Relaxed surfaces of CsTb7Cu12Ni4Sb2Si14 (P4mm)

Miller indices refer to the conventional cell with roughly a = 4.0 Å, c = 43.0 Å. A slab's termination, or an adsorbate's site, needn't be the most stable one. Unless it was free, the lattice is the bulk crystal's, which may come from another functional.

A (001) slab (2 Cs, 24 Cu, 8 Ni, 4 Sb, 28 Si and 14 Tb atoms), relaxed in r2SCAN with the first 74 atoms held:
80
Lattice="5.6 0 0 0 5.6 0 0 0 59.3702" pbc="T T F"
Cu 1.4 1.4 12.613
Cu 4.2 1.4 12.613
Cu 1.4 4.2 12.613
Cu 4.2 4.2 12.613
Si 0 0 13.897
Si 2.8 2.8 13.897
Tb 2.8 0 15.027
Tb 0 2.8 15.027
Si 0 0 16.238
Si 2.8 2.8 16.238
Cu 1.4 1.4 17.549
Cu 4.2 1.4 17.549
Cu 1.4 4.2 17.549
Cu 4.2 4.2 17.549
Si 2.8 0 18.856
Si 0 2.8 18.856
Tb 0 0 20.021
Tb 2.8 2.8 20.021
Si 2.8 0 21.217
Si 0 2.8 21.217
Cu 1.4 1.4 22.51
Cu 4.2 1.4 22.51
Cu 1.4 4.2 22.51
Cu 4.2 4.2 22.51
Si 0 0 23.882
Si 2.8 2.8 23.882
Tb 2.8 0 24.95
Tb 0 2.8 24.95
Ni 0 0 26.166
Ni 2.8 2.8 26.166
Si 1.4 1.4 27.334
Si 4.2 1.4 27.334
Si 1.4 4.2 27.334
Si 4.2 4.2 27.334
Ni 2.8 0 28.504
Ni 0 2.8 28.504
Tb 0 0 29.667
Tb 2.8 2.8 29.667
Si 2.8 0 30.823
Si 0 2.8 30.823
Ni 1.4 1.4 32.039
Ni 4.2 1.4 32.039
Ni 1.4 4.2 32.039
Ni 4.2 4.2 32.039
Si 0 0 33.182
Si 2.8 2.8 33.182
Tb 2.8 0 34.423
Tb 0 2.8 34.423
Si 0 0 35.574
Si 2.8 2.8 35.574
Cu 1.4 1.4 36.882
Cu 4.2 1.4 36.882
Cu 1.4 4.2 36.882
Cu 4.2 4.2 36.882
Si 2.8 0 38.175
Si 0 2.8 38.175
Tb 0 0 39.364
Tb 2.8 2.8 39.364
Si 2.8 0 40.525
Si 0 2.8 40.525
Cu 1.4 1.4 41.836
Cu 4.2 1.4 41.836
Cu 1.4 4.2 41.836
Cu 4.2 4.2 41.836
Si 0 0 43.144
Si 2.8 2.8 43.144
Tb 2.8 0 44.362
Tb 0 2.8 44.362
Si 0 0 45.488
Si 2.8 2.8 45.488
Cu 1.4 1.4 46.769
Cu 4.2 1.4 46.769
Cu 1.4 4.2 46.769
Cu 4.2 4.2 46.769
Cs 0 0 8.546
Sb 2.8 0 10.902
Sb 0 2.8 10.902
Sb 2.8 0 48.478
Sb 0 2.8 48.478
Cs 2.8 2.8 50.832

A (101) slab (3 Cs, 36 Cu, 12 Ni, 6 Sb, 42 Si and 21 Tb atoms), relaxed in r2SCAN with the first 50 atoms held:
120
Lattice="3.9598 0 0 0 43.1722 0 0 0 29.5277" pbc="T T F"
Cu 0 28.384 12.388
Si 0 7.645 12.466
Si 1.98 29.672 12.506
Cu 1.98 8.951 12.586
Si 1.98 32.012 12.722
Tb 0 11.413 12.813
Cu 0 33.317 12.842
Cu 1.98 13.891 13.041
Tb 1.98 35.833 13.074
Si 0 15.258 13.167
Cu 0 38.23 13.294
Ni 0 17.532 13.376
Si 1.98 18.695 13.483
Sb 1.98 39.934 13.451
Tb 0 21.018 13.697
Sb 1.98 2.146 13.947
Ni 1.98 23.38 13.915
Si 0 24.518 14.02
Cu 0 3.854 14.105
Si 0 26.9 14.239
Tb 1.98 6.258 14.326
Cu 1.98 28.203 14.359
Cu 0 8.769 14.557
Tb 0 30.674 14.587
Si 1.98 10.071 14.677
Cu 1.98 33.136 14.814
Si 1.98 12.422 14.894
Si 0 34.438 14.934
Cu 0 13.709 15.012
Si 0 36.772 15.148
Tb 1.98 16.14 15.236
Cu 1.98 38.048 15.266
Si 0 18.514 15.455
Ni 1.98 19.679 15.562
Cs 0 42.44 15.671
Si 1.98 21.987 15.775
Ni 0 23.198 15.886
Cu 1.98 3.672 16.076
Tb 1.98 25.572 16.105
Si 0 4.951 16.194
Cu 0 28.021 16.331
Si 0 7.282 16.409
Si 1.98 29.309 16.449
Cu 1.98 8.588 16.529
Si 1.98 31.649 16.665
Tb 0 11.049 16.756
Cu 0 32.954 16.785
Cu 1.98 13.528 16.984
Tb 1.98 35.47 17.017
Si 0 14.895 17.11
Si 0 5.944 8.19
Cu 1.98 4.729 8.416
Si 0 8.262 8.37
Cu 1.98 9.353 8.743
Tb 0 11.771 8.971
Cu 1.98 14.319 9.217
Si 0 15.558 9.158
Ni 0 17.907 9.401
Si 1.98 19.09 9.452
Tb 0 21.402 9.84
Sb 1.98 2.63 9.965
Cu 0 4.363 10.011
Si 0 24.875 10.01
Si 0 27.314 10.171
Ni 1.98 23.823 10.277
Tb 1.98 6.752 10.387
Cu 1.98 28.472 10.538
Cu 0 9.162 10.651
Si 1.98 10.459 10.741
Tb 0 31.042 10.762
Si 0 34.719 10.849
Si 1.98 12.795 10.95
Cu 1.98 33.552 11.019
Cu 0 14.083 11.105
Si 0 37.043 11.126
Tb 1.98 16.538 11.245
Cs 0 42.827 11.402
Si 0 18.861 11.465
Ni 1.98 20.023 11.595
Cu 1.98 38.2 11.557
Si 1.98 22.288 11.896
Ni 0 23.551 11.948
Cu 1.98 4.05 12.135
Si 0 5.313 12.212
Tb 1.98 25.931 12.154
Ni 0 17.169 17.322
Cu 0 37.829 17.264
Si 1.98 18.345 17.466
Sb 1.98 39.491 17.537
Tb 0 20.652 17.692
Ni 1.98 23.035 17.814
Si 0 24.202 17.893
Cu 0 3.598 17.987
Tb 1.98 5.921 18.16
Si 0 26.544 18.236
Cu 1.98 27.863 18.337
Sb 1.98 2.159 18.393
Cu 0 8.519 18.368
Tb 0 30.305 18.53
Si 1.98 9.676 18.745
Cu 0 13.241 18.756
Cu 1.98 32.701 18.761
Si 1.98 12.047 18.946
Si 0 33.999 18.896
Si 0 36.309 19.031
Tb 1.98 15.841 19.091
Cu 1.98 37.59 19.392
Si 0 18.107 19.464
Ni 1.98 19.309 19.538
Ni 0 22.787 19.582
Si 1.98 21.717 19.749
Tb 1.98 25.078 19.946
Cu 0 27.771 20.182
Si 1.98 28.923 20.548
Cs 0 40.903 20.523
Cu 0 32.465 20.609
Si 1.98 31.274 20.763
Tb 1.98 34.964 20.9
Cu 0 37.268 21.055
Sb 1.98 37.925 22.37

A (115) slab (4 Cs, 48 Cu, 16 Ni, 8 Sb, 56 Si and 28 Tb atoms), relaxed in r2SCAN with the first 65 atoms held:
160
Lattice="5.6 0 0 2.8 45.2124 0 0 0 28.3576" pbc="T T F"
Cu 1.4 8.842 12.129
Cu 4.2 8.842 12.129
Si 5.6 22.564 12.18
Tb 5.6 31.788 12.239
Si 2.8 4.935 12.329
Ni 1.4 18.77 12.417
Ni 4.2 18.77 12.417
Sb 2.8 41.713 12.527
Si 2.8 32.859 12.588
Tb 5.6 6.042 12.689
Ni 5.6 14.976 12.654
Cu 4.2 28.953 12.788
Cu 7 28.953 12.788
Tb 2.8 16.081 13.014
Si 2.8 25.038 12.986
Si 2.8 7.179 13.06
Cu 1.4 3.258 13.255
Cu 4.2 3.258 13.255
Si 5.6 17.18 13.372
Tb 5.6 26.169 13.354
Sb 5.6 35.704 13.515
Si 5.6 44.564 13.455
Si 1.4 13.43 13.623
Si 4.2 13.43 13.623
Si 2.8 27.273 13.714
Tb 5.6 0.426 13.805
Si 5.6 9.714 13.885
Cu 4.2 23.375 13.917
Cu 7 23.375 13.917
Si 2.8 19.424 14.102
Si 2.8 1.578 14.18
Tb 2.8 10.729 14.216
Cu 4.2 33.643 14.316
Cu 7 33.643 14.316
Cs 2.8 38.271 14.351
Cu 4.2 42.91 14.389
Cu 7 42.91 14.389
Tb 5.6 20.603 14.487
Si 5.6 29.763 14.525
Ni 5.6 11.885 14.592
Cu 1.4 7.975 14.791
Cu 4.2 7.975 14.791
Si 2.8 21.697 14.843
Tb 2.8 30.921 14.902
Si 5.6 4.068 14.991
Ni 1.4 17.903 15.079
Ni 4.2 17.903 15.079
Sb 5.6 40.846 15.189
Ni 2.8 14.109 15.316
Si 5.6 31.991 15.25
Tb 2.8 5.175 15.352
Cu 4.2 28.086 15.451
Cu 7 28.086 15.451
Si 5.6 24.171 15.648
Si 5.6 6.312 15.722
Tb 5.6 15.214 15.676
Cu 1.4 2.391 15.917
Cu 4.2 2.391 15.917
Si 2.8 16.313 16.034
Tb 2.8 25.302 16.017
Si 2.8 43.697 16.118
Sb 2.8 34.837 16.177
Si 1.4 12.563 16.285
Si 4.2 12.563 16.285
Si 5.6 26.406 16.376
Si 4.206 15.077 8.549
Sb 6.528 37.525 8.539
Si 5.606 11.464 8.598
Cs 7.545 41.934 8.56
Tb 2.796 12.476 8.94
Si 5.609 31.423 9.089
Ni 5.679 13.594 9.247
Cu 7.109 35.197 9.156
Sb 4.715 44.447 9.233
Si 5.603 5.789 9.533
Cu 4.754 35.829 9.481
Cu 1.329 9.797 9.599
Cu 4.298 9.812 9.595
Tb 2.817 32.526 9.624
Si 5.626 33.614 9.819
Ni 1.494 19.609 9.93
Ni 4.106 19.616 9.931
Ni 2.749 15.882 9.99
Tb 2.804 6.918 10.076
Si 5.597 25.89 10.204
Cu 6.921 29.877 10.241
Si 5.599 7.996 10.32
Cu 4.289 29.894 10.252
Tb 5.632 17.023 10.354
Si 5.584 0.193 10.658
Cu 1.319 4.247 10.693
Cu 4.297 4.239 10.699
Si 2.808 18.011 10.722
Tb 2.805 27.021 10.759
Sb 2.744 36.77 10.758
Si 1.397 14.324 10.923
Si 4.222 14.324 10.926
Si 5.601 28.082 10.965
Tb 2.82 1.357 11.211
Si 2.809 10.585 11.229
Si 5.63 2.422 11.404
Si 5.6 20.292 11.426
Cu 4.289 24.331 11.354
Cu 6.91 24.332 11.352
Tb 5.604 11.662 11.629
Cu 4.228 34.475 11.578
Cu 7.026 34.541 11.623
Cs 5.518 39.378 11.581
Tb 2.8 21.442 11.804
Cu 4.204 43.78 11.752
Cu 7.064 43.861 11.792
Ni 2.815 12.776 11.909
Si 2.798 30.615 11.866
Tb 5.598 44.669 16.414
Si 2.809 8.849 16.606
Cu 1.433 22.522 16.613
Cu 4.168 22.525 16.614
Si 5.602 0.723 16.83
Tb 5.596 9.877 16.846
Si 5.601 18.54 16.766
Cu 4.075 32.661 16.873
Cu 7.134 32.664 16.865
Cu 4.205 42.041 17.041
Cu 6.983 42.051 17.043
Tb 2.797 19.685 17.055
Ni 2.861 11.004 17.227
Cu 1.516 7.004 17.333
Cu 4.092 7.005 17.341
Si 2.801 28.919 17.273
Si 5.598 20.849 17.536
Tb 5.602 30.004 17.493
Si 2.799 3.254 17.729
Ni 1.38 17.001 17.781
Ni 4.207 17.018 17.775
Sb 2.79 39.839 17.828
Cs 5.596 37.01 17.888
Tb 5.6 4.304 17.951
Ni 5.525 13.267 17.999
Cu 4.116 27.114 18.006
Cu 7.086 27.112 18.005
Si 2.801 31.11 18.089
Tb 2.818 14.386 18.306
Cu 1.501 1.427 18.428
Cu 4.09 1.42 18.423
Si 2.802 5.44 18.504
Si 2.799 23.347 18.457
Si 5.602 15.41 18.568
Tb 5.599 24.442 18.621
Si 1.401 11.786 18.67
Si 5.592 42.909 18.921
Tb 2.792 44.014 19.083
Cu 1.5 21.515 19.166
Cu 4.098 21.516 19.168
Si 2.803 25.563 19.172
Si 2.796 17.807 19.305
Cu 4.116 41.241 19.417
Cu 7.066 41.24 19.415
Si 5.587 45.128 19.618
Tb 5.597 18.844 19.721
Si 2.801 19.906 20.282

A (101) slab (3 Cs, 36 Cu, 12 Ni, 6 Sb, 42 Si and 21 Tb atoms), relaxed in r2SCAN with the first 50 atoms held:
120
Lattice="3.9598 0 0 0 43.1722 0 0 0 29.528" pbc="T T F"
Si 0 26.9 12.425
Tb 1.98 6.258 12.512
Cu 1.98 28.203 12.545
Cu 0 8.769 12.743
Tb 0 30.674 12.773
Si 1.98 10.071 12.863
Cu 1.98 33.136 12.999
Si 1.98 12.422 13.08
Si 0 34.438 13.119
Cu 0 13.709 13.198
Si 0 36.772 13.334
Tb 1.98 16.14 13.422
Cu 1.98 38.048 13.452
Si 0 18.514 13.641
Ni 1.98 19.679 13.748
Cs 0 42.44 13.856
Si 1.98 21.987 13.961
Ni 0 23.198 14.072
Cu 1.98 3.672 14.262
Tb 1.98 25.572 14.291
Si 0 4.951 14.38
Cu 0 28.021 14.516
Si 0 7.282 14.594
Si 1.98 29.309 14.635
Cu 1.98 8.588 14.715
Tb 0 11.049 14.941
Si 1.98 31.649 14.851
Cu 0 32.954 14.971
Cu 1.98 13.528 15.17
Tb 1.98 35.47 15.203
Si 0 14.895 15.296
Cu 0 37.867 15.423
Ni 0 17.168 15.505
Si 1.98 18.332 15.612
Sb 1.98 39.571 15.58
Tb 0 20.655 15.826
Ni 1.98 23.017 16.044
Sb 1.98 1.783 16.076
Si 0 24.155 16.149
Cu 0 3.491 16.234
Si 0 26.536 16.368
Tb 1.98 5.895 16.455
Cu 1.98 27.84 16.488
Cu 0 8.406 16.686
Tb 0 30.311 16.716
Si 1.98 9.708 16.806
Cu 1.98 32.772 16.942
Si 1.98 12.059 17.023
Cu 0 13.346 17.141
Si 0 34.075 17.062
Sb 1.98 3.797 7.166
Cu 0 4.452 8.477
Tb 1.98 6.761 8.63
Si 1.98 10.474 8.771
Cu 0 9.281 8.915
Cs 0 0.811 9.013
Si 1.98 12.83 9.016
Cu 0 13.96 9.438
Tb 1.98 16.561 9.569
Si 0 18.856 9.618
Ni 1.98 20.049 9.766
Si 1.98 22.453 10.003
Cu 1.98 4.14 10.142
Ni 0 23.475 10.362
Tb 1.98 25.804 10.442
Si 0 5.423 10.496
Si 0 7.735 10.622
Si 1.98 29.677 10.573
Cu 0 28.47 10.726
Cu 1.98 9.027 10.763
Si 1.98 32.04 10.788
Tb 0 11.421 11.015
Sb 1.98 39.57 11.133
Cu 1.98 13.893 11.21
Cu 0 33.202 11.164
Si 0 15.289 11.356
Tb 1.98 35.805 11.367
Cu 0 38.129 11.545
Ni 0 17.55 11.558
Si 1.98 18.724 11.629
Tb 0 21.028 11.83
Sb 1.98 2.232 11.989
Ni 1.98 23.39 12.148
Cu 0 3.896 12.26
Si 0 24.546 12.286
Si 0 36.409 17.314
Tb 1.98 15.798 17.42
Cu 1.98 37.671 17.394
Si 0 18.123 17.63
Ni 1.98 19.289 17.711
Si 1.98 21.57 17.825
Cu 1.98 3.521 17.969
Ni 0 22.82 18.007
Cs 0 42.079 18.13
Tb 1.98 25.187 18.241
Si 0 4.679 18.4
Cu 1.98 8.17 18.512
Cu 0 27.602 18.491
Si 1.98 28.908 18.605
Si 0 7.003 18.68
Tb 0 10.691 18.768
Si 1.98 31.246 18.783
Cu 0 32.558 18.875
Cu 1.98 13.242 19.008
Tb 1.98 34.978 19.141
Si 0 14.456 19.301
Ni 0 16.808 19.485
Cu 0 37.362 19.515
Si 1.98 17.981 19.646
Sb 1.98 39.098 19.559
Tb 0 20.33 19.692
Ni 1.98 22.766 19.705
Si 0 23.743 20.165
Cu 1.98 27.366 20.314
Si 0 26.159 20.47
Tb 0 29.974 20.562
Cu 1.98 32.373 20.772
Cu 1.98 36.997 21.11
Si 0 33.464 21.152
Si 0 35.781 21.336

A (116) slab (4 Cs, 48 Cu, 16 Ni, 8 Sb, 56 Si and 28 Tb atoms), relaxed in r2SCAN with the first 69 atoms held:
160
Lattice="5.6 0 0 0 46.1563 0 0 0 28.4766" pbc="T T F"
Tb 2.8 24.429 12.027
Si 2.8 2.253 12.379
Cu 1.4 6.164 12.405
Cu 4.2 6.164 12.405
Si 2.8 10.09 12.436
Si 0 25.5 12.445
Ni 0 17.897 12.48
Ni 1.4 21.698 12.463
Ni 4.2 21.698 12.463
Si 2.8 33.571 12.593
Cu 1.4 37.457 12.609
Cu 4.2 37.457 12.609
Tb 0 3.305 12.791
Tb 2.8 18.98 12.904
Cs 0 42.075 12.91
Tb 0 34.705 13.036
Cu 1.4 0.547 13.216
Cu 4.2 0.547 13.216
Si 2.8 4.433 13.231
Si 0 20.056 13.324
Si 0 12.573 13.406
Si 1.4 16.297 13.358
Si 4.2 16.297 13.358
Si 2.8 27.923 13.392
Cu 1.4 31.843 13.421
Cu 4.2 31.843 13.421
Si 2.8 35.754 13.446
Tb 2.8 13.567 13.795
Tb 0 29.031 13.825
Sb 2.8 44.597 13.896
Si 0 6.872 14.184
Cu 1.4 10.785 14.21
Cu 4.2 10.785 14.21
Ni 0 14.7 14.237
Si 2.8 22.254 14.183
Cu 1.4 26.21 14.226
Cu 4.2 26.21 14.226
Si 2.8 30.112 14.248
Sb 0 38.541 14.535
Tb 2.8 7.957 14.608
Tb 0 23.409 14.635
Si 0 1.234 14.987
Cu 1.4 5.145 15.012
Cu 4.2 5.145 15.012
Si 0 9.071 15.044
Ni 2.8 16.878 15.088
Ni 1.4 20.679 15.071
Ni 4.2 20.679 15.071
Si 2.8 24.481 15.053
Si 0 32.552 15.201
Cu 1.4 36.438 15.216
Cu 4.2 36.438 15.216
Tb 2.8 2.286 15.399
Tb 0 17.961 15.511
Cs 2.8 41.056 15.518
Tb 2.8 33.686 15.644
Si 0 3.414 15.839
Cu 1.4 45.685 15.824
Cu 4.2 45.685 15.824
Si 2.8 19.037 15.932
Si 2.8 11.554 16.014
Si 1.4 15.278 15.966
Si 4.2 15.278 15.966
Si 0 26.904 16
Cu 1.4 30.823 16.029
Cu 4.2 30.823 16.029
Si 0 34.734 16.054
Tb 0 12.548 16.403
Tb 2.8 28.012 16.433
Si 0 14.746 8.245
Tb 2.8 15.663 8.66
Si 0 8.928 8.859
Cu 1.298 12.977 9.111
Cu 4.302 12.977 9.111
Ni 0 16.801 9.073
Tb 2.8 10.034 9.455
Si 0 3.336 9.573
Sb 0 40.53 9.629
Cs 2.8 43.575 9.594
Si 0 11.103 9.713
Cu 1.285 7.319 9.942
Cu 4.315 7.319 9.942
Ni 2.8 18.965 9.899
Si 0 34.472 9.884
Cu 1.266 38.399 10.127
Cu 4.334 38.399 10.127
Tb 2.8 4.384 10.257
Tb 0 20.052 10.378
Tb 2.8 35.616 10.47
Si 0 5.449 10.551
Cu 1.29 1.727 10.69
Cu 4.31 1.727 10.69
Si 1.412 17.38 10.702
Si 4.188 17.38 10.702
Si 0 28.915 10.682
Si 2.8 13.604 10.795
Si 2.8 20.987 10.796
Si 0 36.601 10.757
Cu 1.331 32.894 10.94
Cu 4.269 32.894 10.94
Sb 0 45.714 11.237
Tb 0 14.661 11.283
Tb 2.8 30.026 11.276
Sb 2.8 39.796 11.515
Si 2.8 7.894 11.566
Cu 1.379 11.823 11.576
Cu 4.221 11.823 11.576
Ni 2.8 15.748 11.606
Si 0 23.273 11.65
Si 0 31.066 11.556
Cu 1.324 27.3 11.721
Cu 4.276 27.3 11.721
Tb 0 9.073 12.07
Cu 1.525 9.674 16.681
Cu 4.075 9.674 16.681
Si 0 21.297 16.781
Si 2.8 5.899 16.868
Ni 2.8 13.638 16.864
Cu 1.443 25.223 16.867
Cu 4.157 25.223 16.867
Si 0 29.1 16.873
Sb 0 43.34 16.92
Tb 0 6.95 17.157
Tb 2.8 22.389 17.189
Sb 2.8 37.428 17.195
Cu 1.458 4.087 17.501
Cu 4.142 4.087 17.501
Ni 1.434 19.759 17.603
Ni 4.166 19.759 17.603
Si 2.8 0.388 17.675
Ni 0 16.081 17.706
Si 0 23.522 17.705
Cu 1.504 35.264 17.745
Cu 4.096 35.264 17.745
Si 2.8 8.047 17.767
Si 2.8 31.547 17.88
Tb 0 1.366 17.968
Tb 2.8 16.993 18.174
Tb 0 32.606 18.184
Cu 1.531 44.747 18.304
Cu 4.069 44.747 18.304
Si 1.268 14.345 18.389
Si 4.332 14.345 18.389
Si 0 18.185 18.484
Cu 1.488 29.71 18.53
Cu 4.112 29.71 18.53
Si 2.8 2.515 18.552
Si 2.8 25.948 18.76
Sb 2.8 42.614 18.793
Si 2.8 33.664 18.862
Cs 0 39.562 18.852
Tb 0 27.001 18.983
Si 2.8 20.282 19.377
Cu 1.507 24.087 19.355
Cu 4.093 24.087 19.355
Si 2.8 28.106 19.612
Tb 0 21.344 19.813
Ni 1.358 18.774 20.117
Ni 4.242 18.774 20.117
Si 2.8 22.43 20.365

A (100) slab (3 Cs, 36 Cu, 12 Ni, 6 Sb, 42 Si and 21 Tb atoms), relaxed in r2SCAN with the first 40 atoms held:
120
Lattice="3.9598 0 0 0 42.9902 0 0 0 26.2796" pbc="T T F"
Cu 1.98 4.418 12.15
Si 0 5.702 12.15
Si 0 8.042 12.15
Cu 1.98 9.353 12.15
Tb 0 11.826 12.15
Cu 1.98 14.314 12.15
Si 0 15.687 12.15
Ni 0 17.971 12.15
Si 1.98 19.139 12.15
Tb 0 21.472 12.15
Ni 1.98 23.843 12.15
Si 0 24.987 12.15
Si 0 27.378 12.15
Cu 1.98 28.687 12.15
Tb 0 31.169 12.15
Cu 1.98 33.641 12.15
Si 0 34.949 12.15
Si 0 37.293 12.15
Cu 1.98 38.574 12.15
Cs 0 42.985 12.15
Sb 1.98 2.702 14.13
Cu 0 4.418 14.13
Tb 1.98 6.831 14.13
Cu 0 9.353 14.13
Si 1.98 10.661 14.13
Si 1.98 13.021 14.13
Cu 0 14.314 14.13
Tb 1.98 16.755 14.13
Si 0 19.139 14.13
Ni 1.98 20.309 14.13
Si 1.98 22.627 14.13
Ni 0 23.843 14.13
Tb 1.98 26.228 14.13
Cu 0 28.687 14.13
Si 1.98 29.98 14.13
Si 1.98 32.33 14.13
Cu 0 33.641 14.13
Tb 1.98 36.167 14.13
Cu 0 38.574 14.13
Sb 1.98 40.285 14.13
Si 0 8.243 8.023
Si 0 27.384 8.034
Si 0 34.747 8.028
Cs 0 0.012 8.117
Si 0 5.914 8.06
Si 0 15.613 8.131
Si 1.98 19.16 8.099
Si 0 24.948 8.115
Si 0 37.076 8.06
Ni 0 17.976 8.156
Cu 1.98 9.373 8.295
Tb 0 11.831 8.298
Cu 1.98 14.384 8.302
Tb 0 21.499 8.272
Cu 1.98 28.572 8.296
Tb 0 31.187 8.294
Cu 1.98 33.618 8.306
Cu 1.98 4.729 8.404
Cu 1.98 38.262 8.401
Ni 1.98 23.933 8.483
Cu 0 4.52 10.038
Cu 0 38.472 10.037
Sb 1.98 2.762 10.105
Tb 1.98 16.784 10.118
Si 0 19.116 10.123
Ni 1.98 20.284 10.147
Cu 0 28.639 10.137
Si 1.98 29.948 10.14
Sb 1.98 40.23 10.101
Tb 1.98 6.953 10.173
Cu 0 9.376 10.197
Si 1.98 10.681 10.172
Si 1.98 13.028 10.169
Cu 0 14.325 10.207
Si 1.98 22.566 10.243
Ni 0 23.828 10.177
Tb 1.98 26.208 10.16
Si 1.98 32.295 10.174
Cu 0 33.614 10.2
Tb 1.98 36.047 10.173
Si 0 5.76 16.037
Si 0 25.029 16.034
Si 0 37.238 16.037
Cu 1.98 4.407 16.131
Si 0 8.088 16.136
Cu 1.98 9.401 16.126
Tb 0 11.827 16.095
Cu 1.98 14.312 16.129
Si 0 15.716 16.111
Ni 0 17.988 16.116
Ni 1.98 23.861 16.064
Cu 1.98 28.718 16.144
Tb 0 31.173 16.112
Cu 1.98 33.597 16.123
Si 0 34.912 16.126
Cu 1.98 38.592 16.136
Si 1.98 19.165 16.152
Tb 0 21.476 16.162
Si 0 27.393 16.165
Cs 0 0.013 16.978
Ni 0 23.776 17.847
Cu 0 4.568 17.942
Cu 0 14.207 17.894
Cu 0 38.43 17.942
Tb 1.98 6.849 17.967
Cu 0 9.484 17.973
Tb 1.98 16.822 18.003
Tb 1.98 26.089 17.998
Cu 0 28.806 17.984
Cu 0 33.533 17.97
Tb 1.98 36.144 17.968
Ni 1.98 20.313 18.128
Si 1.98 22.728 18.113
Si 1.98 10.669 18.233
Si 1.98 13.039 18.209
Si 0 19.111 18.167
Si 1.98 29.989 18.241
Si 1.98 32.351 18.238
Sb 1.98 3.288 18.655
Sb 1.98 39.721 18.65

A (116) slab (4 Cs, 48 Cu, 16 Ni, 8 Sb, 56 Si and 28 Tb atoms), relaxed in r2SCAN with the first 69 atoms held:
160
Lattice="5.6 0 0 0 46.1563 0 0 0 28.4593" pbc="T T F"
Tb 2.8 24.429 12.027
Si 2.8 2.253 12.379
Cu 1.4 6.164 12.405
Cu 4.2 6.164 12.405
Si 2.8 10.09 12.436
Si 0 25.5 12.445
Ni 0 17.897 12.48
Ni 1.4 21.698 12.463
Ni 4.2 21.698 12.463
Si 2.8 33.571 12.593
Cu 1.4 37.457 12.609
Cu 4.2 37.457 12.609
Tb 0 3.305 12.791
Tb 2.8 18.98 12.904
Cs 0 42.075 12.91
Tb 0 34.705 13.036
Cu 1.4 0.547 13.216
Cu 4.2 0.547 13.216
Si 2.8 4.433 13.231
Si 0 20.056 13.324
Si 0 12.573 13.406
Si 1.4 16.297 13.358
Si 4.2 16.297 13.358
Si 2.8 27.923 13.392
Cu 1.4 31.843 13.421
Cu 4.2 31.843 13.421
Si 2.8 35.754 13.446
Tb 2.8 13.567 13.795
Tb 0 29.031 13.825
Sb 2.8 44.597 13.896
Si 0 6.872 14.184
Cu 1.4 10.785 14.21
Cu 4.2 10.785 14.21
Ni 0 14.7 14.237
Si 2.8 22.254 14.183
Cu 1.4 26.21 14.226
Cu 4.2 26.21 14.226
Si 2.8 30.112 14.248
Sb 0 38.541 14.535
Tb 2.8 7.957 14.608
Tb 0 23.409 14.635
Si 0 1.234 14.987
Cu 1.4 5.145 15.012
Cu 4.2 5.145 15.012
Si 0 9.071 15.044
Ni 2.8 16.878 15.088
Ni 1.4 20.679 15.071
Ni 4.2 20.679 15.071
Si 2.8 24.481 15.053
Si 0 32.552 15.201
Cu 1.4 36.438 15.216
Cu 4.2 36.438 15.216
Tb 2.8 2.286 15.399
Tb 0 17.961 15.511
Cs 2.8 41.056 15.518
Tb 2.8 33.686 15.644
Si 0 3.414 15.839
Cu 1.4 45.685 15.824
Cu 4.2 45.685 15.824
Si 2.8 19.037 15.932
Si 2.8 11.554 16.014
Si 1.4 15.278 15.966
Si 4.2 15.278 15.966
Si 0 26.904 16
Cu 1.4 30.823 16.029
Cu 4.2 30.823 16.029
Si 0 34.734 16.054
Tb 0 12.548 16.403
Tb 2.8 28.012 16.433
Si 0 14.741 8.253
Tb 2.8 15.675 8.67
Si 0 8.917 8.857
Cu 1.294 12.969 9.112
Cu 4.306 12.969 9.112
Ni 0 16.797 9.064
Tb 2.8 10.027 9.453
Si 0 3.34 9.574
Sb 0 40.527 9.626
Cs 2.8 43.588 9.607
Si 0 11.091 9.707
Cu 1.295 7.312 9.932
Cu 4.305 7.312 9.932
Ni 2.8 18.895 9.881
Si 0 34.471 9.88
Ni 1.51 22.651 10.041
Ni 4.09 22.651 10.041
Cu 1.264 38.391 10.118
Cu 4.336 38.391 10.118
Tb 2.8 4.389 10.254
Tb 0 20.057 10.341
Tb 2.8 35.615 10.468
Si 0 5.451 10.554
Cu 1.293 1.73 10.687
Cu 4.307 1.73 10.687
Si 1.393 17.358 10.715
Si 4.207 17.358 10.715
Si 2.8 20.987 10.707
Si 0 28.928 10.666
Si 2.8 13.597 10.791
Si 0 36.598 10.761
Cu 1.331 32.897 10.941
Cu 4.269 32.897 10.941
Sb 0 45.72 11.236
Tb 0 14.647 11.287
Tb 2.8 30.029 11.278
Si 0 23.278 11.55
Sb 2.8 39.807 11.483
Si 2.8 7.893 11.567
Cu 1.378 11.817 11.572
Cu 4.222 11.817 11.572
Ni 2.8 15.74 11.605
Si 0 31.069 11.559
Cu 1.313 27.31 11.72
Cu 4.287 27.31 11.72
Tb 0 9.059 12.064
Cu 1.516 9.687 16.687
Cu 4.084 9.687 16.687
Ni 2.8 13.615 16.746
Si 0 21.257 16.78
Si 2.8 5.904 16.871
Cu 1.44 25.217 16.866
Cu 4.16 25.217 16.866
Si 0 29.097 16.871
Sb 0 43.33 16.942
Tb 2.8 22.38 17.147
Tb 0 6.955 17.155
Sb 2.8 37.42 17.194
Cu 1.462 4.088 17.499
Cu 4.138 4.088 17.499
Si 2.8 0.388 17.672
Ni 1.397 19.689 17.689
Ni 4.203 19.689 17.689
Si 0 23.506 17.694
Cu 1.505 35.255 17.748
Cu 4.095 35.255 17.748
Si 2.8 8.055 17.755
Ni 0 15.924 17.806
Si 2.8 31.536 17.886
Tb 0 1.369 17.967
Tb 2.8 17.1 18.128
Tb 0 32.592 18.182
Cu 1.534 44.749 18.306
Cu 4.066 44.749 18.306
Si 1.572 14.433 18.436
Si 4.028 14.433 18.436
Si 0 18.092 18.4
Cu 1.485 29.698 18.535
Cu 4.115 29.698 18.535
Si 2.8 2.514 18.552
Si 2.8 25.927 18.761
Cs 0 39.556 18.831
Sb 2.8 42.614 18.797
Si 2.8 33.656 18.866
Tb 0 27.003 18.989
Si 2.8 20.371 19.279
Cu 1.498 24.066 19.369
Cu 4.102 24.066 19.369
Si 2.8 28.089 19.611
Tb 0 21.38 19.753
Si 2.8 22.399 20.395
